Relaxed structures: amorphous La50Zr26Nb24 oxide

A learned potential made each cell by melting and quenching, and DFT then relaxed it at 0 K.

A cell of the glass, with its volume free (La18Nb8O65Zr9), relaxed in r2SCAN+rVV10:
100
Lattice="11.3797 0 0 0 11.3797 0 0 0 11.3797" pbc="T T T"
Zr 10.425 3.534 0.049
O 4.287 10.109 0.032
O 0.272 1.794 0.245
La 8.218 9.533 0.242
O 10.782 10.375 0.201
O 9.198 5.164 0.31
Zr 2.174 2.675 0.437
O 3.658 4.098 0.364
O 1.473 7.847 0.388
O 3.7 1.314 0.499
O 6.771 2.765 0.643
O 0.671 4.464 0.68
O 9.967 7.689 0.797
O 4.517 7.518 0.935
O 6.486 0.071 1.027
La 2.762 6.049 1.216
Zr 10.616 0.511 1.493
O 9.469 2.339 1.536
O 2.018 10.612 1.45
Nb 7.677 1.435 1.616
Nb 3.821 10.95 1.67
Nb 8.695 6.525 1.777
O 7.074 5.474 2.127
La 0.365 8.769 2.056
La 4.918 3.247 2.239
O 8.798 11.16 2.206
O 7.972 8.181 2.491
O 2.132 2.847 2.67
O 4.814 9.818 2.825
O 4.188 1.047 2.972
O 4.215 5.325 3.082
La 5.523 7.44 3.08
O 9.618 5.843 3.204
O 11.251 10.977 3.158
O 6.994 1.974 3.261
O 1.25 6.553 3.263
O 2.147 9.285 3.877
O 9.727 3.121 4.137
La 0.266 4.231 4.058
La 7.833 4.303 4.326
La 8.999 9.609 4.295
Zr 2.806 2.134 4.547
La 5.645 11.282 4.465
O 4.65 3.093 4.608
Nb 1.823 7.639 4.702
O 11.274 8.636 4.707
O 3.607 7.12 4.83
O 6.632 8.627 4.921
Zr 0.989 10.814 4.924
O 3.061 0.135 5.037
O 0.792 1.541 5.014
O 6.116 5.944 5.09
O 2.296 4.098 5.231
Zr 4.155 5.011 5.35
O 7.84 11.26 5.4
La 9.622 1.511 5.775
O 10.64 10.795 6.006
O 8.543 5.833 6.144
Nb 7.174 7.244 6.173
O 8.659 8.551 6.423
O 8.075 3.177 6.503
O 1.329 7.234 6.503
O 10.917 3.799 6.614
O 5.04 10.709 6.671
O 1.845 10.155 6.87
O 2.91 1.804 6.959
O 5.341 3.793 7.019
Nb 3.323 11.324 7.145
O 3.611 5.792 7.194
La 10.871 8.656 7.239
Zr 9.539 4.778 7.69
O 6.408 7.719 7.728
La 7.183 10.115 7.663
Nb 6.728 2.977 7.911
La 0.793 2.372 8.057
O 6.737 1.101 8.16
Zr 2.569 7.215 8.217
O 9.837 1.4 8.272
O 10.157 6.537 8.336
O 7.889 4.279 8.853
O 3.533 0.038 8.996
La 3.802 4.282 9.027
O 0.922 8.292 9.048
O 9.345 9.949 9.02
O 3.713 8.513 9.211
O 0.578 0.163 9.274
O 10.636 3.941 9.477
Nb 10.113 0.15 9.616
O 5.707 3.076 9.603
O 2.061 5.869 9.555
O 2.124 2.84 9.819
O 5.089 6.124 9.934
O 6.522 9.787 9.936
La 5.471 0.694 10.303
La 11.283 6.551 10.361
La 2.038 9.928 10.351
Zr 5.289 8.067 10.522
La 6.833 4.98 10.868
O 8.914 0.731 11.002
O 7.192 7.405 11.312

A cell of the glass, with its volume free (La17Nb9O66Zr9), relaxed in r2SCAN+rVV10:
101
Lattice="11.4537 0 0 0 11.4537 0 0 0 11.4537" pbc="T T T"
O 11.13 3.605 0.08
O 9.53 1.105 0.233
Zr 7.11 1.893 0.233
Nb 1.168 4.661 0.246
Zr 10.972 11.138 0.178
Zr 7.233 5.148 0.348
La 9.973 7.561 0.324
La 3.327 1.998 0.641
O 0.824 6.454 0.638
O 9.188 9.854 0.681
O 6.93 11.289 0.926
O 0.899 0.829 1.038
O 5.066 5.598 0.975
O 9.042 5.541 1.317
O 3.65 11.264 1.337
O 6.792 3.607 1.486
O 1.743 8.97 1.536
O 2.047 3.907 1.696
O 5.472 1.679 1.778
La 10.417 2.474 2.098
Nb 8.588 11.037 2.13
O 5.694 9.517 2.175
O 8.183 1.529 2.309
Nb 5.126 11.292 2.479
O 10.437 11.277 2.555
O 10.235 7.432 2.743
Nb 4.863 5.827 2.863
La 1.397 7.081 2.951
O 3.833 7.414 2.968
La 1.724 11.016 2.956
O 11.316 4.862 3.113
Nb 9.628 5.578 3.182
O 6.539 6.568 3.194
O 3.09 1.746 3.263
Zr 6.683 2.673 3.343
O 8.011 9.897 3.423
O 8.529 4.04 3.514
O 5.269 4.119 3.701
O 0.397 2.242 3.921
O 3.992 10.568 3.906
Zr 2.146 3.312 3.983
O 2.855 5.312 4.014
O 5.944 0.837 4.11
O 0.653 8.919 4.133
La 5.417 8.649 4.392
La 9.611 8.726 4.729
O 8.748 0.882 4.929
O 9.263 6.294 4.959
O 4.997 6.465 5.309
O 7.067 3.051 5.42
O 1.69 11.227 5.363
La 7.036 5.393 5.513
La 3.984 0.837 5.667
La 11.02 1.09 5.767
O 2.782 2.89 5.81
Zr 3.103 6.106 6.045
O 7.451 8.442 6.032
Zr 1.103 9.383 6.04
O 2.747 8.098 6.24
O 10.608 10.348 6.22
Nb 7.739 1.507 6.311
O 1.262 5.267 6.364
O 5.144 9.862 6.568
O 11.127 7.972 6.789
O 5.822 1.606 7.134
O 7.58 11.147 7.232
O 9.192 2.169 7.254
La 10.539 5.785 7.286
O 8.121 5.668 7.531
Nb 6.815 9.455 7.48
O 0.908 1.533 7.635
O 3.68 5.418 7.812
O 1.373 10.047 7.998
O 3.515 0.318 8.149
La 1.974 3.686 8.071
La 3.674 9.253 8.346
O 5.848 7.796 8.498
La 10.486 9.338 8.597
O 11.273 4.122 8.686
Nb 1.701 0.439 8.921
O 8.1 8.988 8.893
Zr 5.739 0.882 8.983
Zr 7.683 6.849 9.066
O 9.781 7.028 9.343
O 5.681 10.347 9.261
La 9.834 2.474 9.604
O 11.199 0.185 9.662
O 7.548 1.196 9.732
O 2.126 7.613 9.699
O 6.442 5.412 9.918
O 2.152 1.875 9.993
La 4.259 6.163 9.996
O 2.432 10.489 10.345
O 2.515 4.543 10.429
O 5.227 1.95 10.614
O 8.181 3.558 10.884
O 0.072 9.212 10.864
O 4.107 8.41 11.072
Nb 2.172 8.83 11.138
O 7.638 7.262 11.225
La 6.352 9.249 11.315

A cell of the glass, with its volume free (La18Nb8O65Zr9), relaxed in r2SCAN+rVV10:
100
Lattice="11.4009 0 0 0 11.4009 0 0 0 11.4009" pbc="T T T"
La 7.091 8.511 0.129
Nb 7.97 1.405 0.156
Nb 5.176 5.12 0.197
O 6.056 2.028 0.271
Nb 8.612 5.445 0.323
O 9.893 1.263 0.436
La 4.917 11.137 0.444
La 2.858 7.693 0.472
O 7.382 11.075 0.498
O 1.266 2.81 0.654
O 0.628 8.439 0.844
O 9.152 7.503 1.046
O 6.968 5.482 1.329
Zr 11.196 6.648 1.375
O 4.655 8.873 1.407
O 1.558 5.723 1.546
Zr 2.574 3.873 1.654
O 3.569 2.038 1.873
O 9.81 5.095 1.855
O 8.084 2.04 2.144
O 4.556 4.722 2.055
O 2.621 10.563 2.142
O 7.068 8.431 2.465
O 9.93 10.113 2.48
O 0.472 0.355 2.642
Zr 9.903 0.847 2.65
Zr 0.684 9.664 2.617
La 5.792 2.431 2.67
O 5.3 11.028 2.749
Zr 8.974 8.367 2.954
O 2.402 8.237 3.065
O 10.985 7.636 3.179
Nb 3.949 9.436 3.181
O 10.665 2.765 3.289
La 6.006 6.367 3.483
O 2.017 3.493 3.699
La 8.805 4.18 3.831
La 2.578 0.919 3.855
O 8.414 6.557 4.073
O 6.465 4.141 4.172
O 8.946 0.521 4.414
O 4.818 8.156 4.36
O 0.705 9.684 4.646
Nb 0.416 3.293 4.701
La 6.656 10.79 4.738
O 5.596 1.446 4.791
O 8.43 9.155 4.844
O 3.748 10.497 4.804
O 11.203 5.176 4.966
La 0.959 7.341 5.237
O 0.641 1.487 5.252
O 9.81 3.29 5.818
Zr 8.404 7.431 5.943
La 10.342 10.533 5.912
O 6.336 6.654 5.968
La 5.079 3.172 6.148
O 3.012 6.426 6.093
O 3.017 1.598 6.37
Zr 4.58 7.71 6.497
O 10.281 8.118 6.455
O 0.966 3.631 6.718
O 5.786 9.512 6.814
Nb 10.592 4.663 7.078
O 9.024 5.784 7.084
O 8.104 10.929 7.174
La 4.089 11.211 7.318
Zr 1.169 1.613 7.438
O 6.974 3.608 7.407
O 2.986 8.949 7.408
O 10.734 0.826 7.474
La 8.544 1.889 7.45
O 5.805 1.293 7.719
O 0.328 6.043 7.74
O 7.736 7.965 7.845
O 4.679 6.679 8.201
O 4.321 3.669 8.346
La 2.7 5.395 8.331
La 6.752 5.657 8.334
Nb 7.241 9.755 8.381
O 1.964 11.304 8.442
O 10.051 3.636 8.512
O 0.135 9.307 8.761
La 10.06 7.567 9.017
Nb 1.946 9.225 8.982
O 1.178 2.438 9.304
Zr 5.565 2.378 9.407
O 2.079 7.421 9.627
O 7.687 1.613 9.68
O 8.538 9.421 9.709
O 5.878 9.964 9.672
O 4.083 1.153 10.032
O 6.123 4.285 10.241
O 8.031 6.533 10.236
O 2.74 9.885 10.611
La 10.909 3.376 10.735
La 1.948 0.892 10.803
O 10.559 5.802 10.872
O 3.396 4.692 11.134
O 8.593 3.681 11.205
O 5.165 6.878 11.154

A cell of the glass, with its volume free (La17Nb9O66Zr9), relaxed in r2SCAN+rVV10:
101
Lattice="11.371 0 0 0 11.371 0 0 0 11.371" pbc="T T T"
O 10.599 0.073 0.071
Nb 7.123 3.164 0.338
O 1.558 9.583 0.358
O 4.993 11.217 0.578
O 5.315 8.615 0.699
O 2.766 4.127 0.799
O 7.564 1.526 1.026
La 9.51 5.741 1.215
O 7.906 7.586 1.201
La 10.083 2.026 1.401
Zr 3.643 6.07 1.359
La 9.48 9.705 1.37
O 7.3 4.62 1.516
O 10.959 7.73 1.586
O 7.158 10.076 1.564
O 2.587 1.256 1.798
O 5.273 2.662 1.845
La 3.423 9.71 1.765
O 5.634 6.531 1.867
Nb 3.467 2.94 2.188
O 10.519 4.043 2.226
O 2.833 7.559 2.291
Zr 6.557 8.27 2.673
La 6.328 0.538 2.874
O 8.769 0.465 2.983
O 3.956 4.821 2.963
O 11.02 10.381 3.278
O 5.273 9.558 3.445
O 8.375 9.095 3.612
La 6.276 4.726 3.672
La 0.784 7.724 3.739
O 1.23 5.543 3.825
O 10.936 1.728 3.887
O 3.099 2.725 4.028
La 1.781 0.55 4.092
O 9.722 6.431 4.055
O 2.314 9.609 4.079
Nb 10.03 0.135 4.387
O 4.181 0.214 4.378
O 6.941 7.065 4.366
O 8.344 3.772 4.469
La 10.799 4.261 4.521
O 6.171 2.261 4.782
Nb 8.854 7.854 4.917
O 4.15 7.544 5.143
Zr 4.04 9.513 5.215
La 3.001 5.303 5.334
O 10.414 8.714 5.45
O 8.309 0.537 5.609
O 5.47 5.239 5.742
Zr 4.277 1.811 5.798
Nb 7.974 2.495 5.777
O 11.207 0.02 5.952
O 2.305 1.313 6.144
O 1.193 7.02 6.337
O 0.984 4.212 6.404
Zr 5.902 7.116 6.423
O 9.747 2.815 6.527
O 7.873 8.21 6.56
O 3.878 3.452 6.815
O 5.459 9.248 6.776
O 2.848 9.983 6.936
O 5.085 0.475 7.088
La 0.539 9.326 7.237
O 7.174 3.056 7.335
La 0.548 1.932 7.422
La 7.252 10.627 7.377
Zr 0.65 5.667 7.762
O 10.025 5.901 7.814
O 4.262 6.648 7.793
O 6.937 6.106 7.882
O 9.421 9.833 8.139
La 5.266 4.46 8.271
Nb 4.023 10.655 8.346
La 9.023 3.823 8.79
La 8.708 7.523 8.798
O 9.275 1.242 8.941
O 0.319 11.177 8.949
O 0.053 3.806 8.957
O 1.193 7.653 9.01
O 3.043 0.614 9.101
O 2.307 5.138 9.055
O 5.806 10.754 9.304
Zr 3.213 7.132 9.398
O 3.666 9.137 9.487
Nb 9.846 11.019 9.631
O 6.283 3.273 10.091
O 6.718 8.295 10.069
O 7.863 5.901 10.488
O 10.253 8.822 10.458
O 8.126 10.555 10.587
Zr 1.158 4.427 10.666
O 4.774 6.138 10.722
La 1.592 0.474 10.943
O 11.106 5.833 10.851
Zr 0.542 7.907 11.136
Nb 6.261 10.123 11.117
O 8.936 3.451 11.158
O 2.247 6.601 11.238
O 0.664 2.567 11.288
Nb 6.494 6.877 11.3

A cell of the glass, with its volume free (La18Nb8O65Zr9), relaxed in r2SCAN+rVV10:
100
Lattice="11.402 0 0 0 11.402 0 0 0 11.402" pbc="T T T"
O 7.065 3.456 0.183
La 9.669 0.5 0.307
O 5.365 5.688 0.32
O 7.333 7.696 0.329
O 0.267 10.153 0.291
La 5.532 0.088 0.429
La 1.628 5.132 0.392
La 8.884 5.576 0.629
O 0.635 7.429 0.621
O 0.613 1.693 1.031
Zr 1.749 11.381 0.966
O 3.971 3.81 1.099
O 8.993 9.737 1.184
O 7.66 1.056 1.338
O 3.478 0.576 1.739
O 9.523 3.153 2.004
O 3.079 6.274 2.042
La 3.711 8.536 2.021
La 11.057 8.792 2.132
Nb 7.396 2.702 2.314
Nb 4.949 5.423 2.28
O 5.647 9.948 2.295
O 5.631 2.029 2.499
O 6.787 4.605 2.522
O 1.765 9.948 2.467
O 1.13 3.877 2.622
Nb 11.148 2.449 2.703
La 7.448 8.44 2.651
O 5.482 7.112 2.813
O 9.548 7.064 2.797
O 10.484 0.642 2.853
La 3.347 2.442 3.111
O 4.193 4.611 3.803
La 6.125 0.116 3.942
O 1.38 1.377 4.016
O 7.807 2.011 3.967
La 1.976 5.724 4.295
O 3.145 8.216 4.294
O 8.022 10.125 4.423
O 10.76 2.749 4.665
La 1.801 10.388 4.749
O 3.96 0.433 4.759
Zr 9.776 6.876 4.82
O 0.086 8.238 4.784
O 7.653 7.352 4.897
La 9.363 0.603 5.084
O 8.664 5.014 5.165
O 11.169 5.471 5.256
O 2.426 3.486 5.442
Nb 6.836 5.705 5.818
Nb 1.204 2.046 5.856
O 5.01 6.318 5.982
O 5.152 9.585 6.03
O 6.247 3.974 6.11
Nb 9.946 3.936 6.16
Zr 3.839 8.038 6.215
O 0.015 0.353 6.256
O 6.51 0.372 6.396
O 2.202 6.613 6.504
La 7.487 9.242 6.624
Zr 4.515 0.234 6.719
O 8.901 2.486 6.659
O 2.26 9.251 6.692
O 9.766 7.699 6.751
O 2.453 1.097 6.874
La 4.19 4.155 7.04
Zr 0.597 7.885 6.979
O 0.238 3.156 7.055
O 8.898 11.056 7.316
O 7.351 6.258 7.451
O 4.777 2.019 7.707
O 9.825 4.84 7.799
La 7.412 1.403 8.343
O 0.275 9.496 8.253
Zr 10.683 11.273 8.332
O 4.456 8.034 8.354
O 4.179 10.836 8.554
Zr 9.283 6.697 8.655
O 0.008 6.948 8.701
O 7.804 8.293 8.864
O 0.605 1.058 9.28
La 2.851 1.536 9.343
O 5.136 4.524 9.318
La 11.056 3.327 9.421
O 9.431 1.493 9.463
Nb 3.67 9.293 9.592
La 6.056 6.789 9.764
O 1.95 3.659 9.917
O 8.147 5.573 9.898
O 9.948 10.159 9.938
O 2.166 8.297 9.953
Zr 0.126 8.57 10.233
O 7.253 10.952 10.287
O 9.751 7.594 10.548
O 4.903 1.957 10.572
Zr 8.243 9.191 10.678
O 2.902 10.906 10.773
Nb 5.315 3.752 11.042
O 4.834 8.935 10.978
O 10.845 4.673 11.274

A cell of the glass, with its volume free (La17Nb9O66Zr9), relaxed in r2SCAN+rVV10:
101
Lattice="11.275 0 0 0 11.275 0 0 0 11.275" pbc="T T T"
O 0.068 11.004 0.372
O 5.616 1.362 0.467
O 8.245 4.616 0.528
O 8.409 7.439 0.624
O 8.534 1.688 0.698
O 0.04 7.334 0.748
La 2.025 4.513 0.832
O 2.94 2.215 0.921
La 4.173 10.471 0.877
Nb 9.599 5.8 0.979
O 10.919 4.306 1.092
O 3.169 6.515 1.158
La 9.905 9.371 1.203
O 5 4.06 1.345
O 6.1 9.152 1.688
Nb 4.905 2.313 2.134
La 1.256 0.475 2.17
La 5.352 6.487 2.412
Nb 8.719 1.665 2.53
O 3.927 0.743 2.739
O 10.645 1.751 2.688
O 3.064 9.369 2.695
O 9.774 5.982 2.827
La 1.564 7.675 2.845
O 6.615 2.056 2.859
O 0.215 9.722 2.874
O 8.574 11.167 3.076
O 1.702 4.89 3.211
Zr 7.035 9.616 3.433
O 8.831 8.702 3.452
O 6.865 5.435 3.743
O 8.721 3.121 3.774
O 4.344 3.373 3.805
La 10.882 3.963 3.937
O 3.746 6.455 4.155
O 6.065 8.091 4.278
O 1.517 0.302 4.608
O 6.115 10.995 4.55
Zr 3.034 4.612 4.705
La 3.727 10.543 4.654
La 8.413 6.856 4.796
La 6.73 3.542 4.904
La 10.348 10.231 4.873
O 0.282 7.951 5.069
O 10.036 5.313 5.611
O 1.633 3.549 5.697
O 10.879 1.839 5.807
O 3.674 1.229 6.029
O 8.037 9.352 6.047
O 8.628 0.666 6.076
La 4.594 7.413 6.139
O 2.632 8.898 6.246
Zr 1.577 1.455 6.275
O 2.326 6.28 6.42
O 6.512 6.02 6.503
Zr 6.795 10.943 6.52
O 4.319 4.065 6.597
O 6.177 1.727 6.713
Nb 1.117 7.853 6.739
O 8.489 3.49 6.764
O 5.099 9.846 6.804
Nb 9.513 1.964 7.077
O 10.635 9.352 7.089
Nb 4.503 2.328 7.316
O 8.773 7.02 7.377
Zr 9.758 5.17 7.559
O 1.608 11.251 7.567
O 0.179 6.414 7.894
Zr 8.846 8.967 7.976
O 2.568 2.379 8.063
O 10.855 3.572 8.067
La 1.898 4.618 8.1
Nb 6.911 6.195 8.325
O 7.62 10.666 8.443
La 3.522 9.912 8.545
O 1.357 8.576 8.645
O 9.983 1.15 8.719
O 4.099 7.581 8.666
O 8.085 4.908 8.928
O 4.781 1.709 9.122
O 5.454 5.396 9.074
O 7.158 7.959 9.092
La 0.258 10.795 9.371
O 7.599 2.211 9.604
O 10.075 8.793 9.738
Zr 0.182 7.253 9.933
O 2.003 6.095 10.072
Nb 2.878 2.089 10.2
O 3.561 3.875 10.184
O 10.29 5.642 10.15
O 2.743 0.151 10.312
Zr 7.028 0.454 10.306
O 1.097 2.651 10.286
O 5.583 10.116 10.295
La 9.89 3.07 10.431
Nb 3.681 7.097 10.477
La 6.189 3.781 10.578
O 3.054 8.754 10.845
Zr 6.902 8.577 11.047
O 5.47 7.051 11.239
O 8.057 10.275 11.248
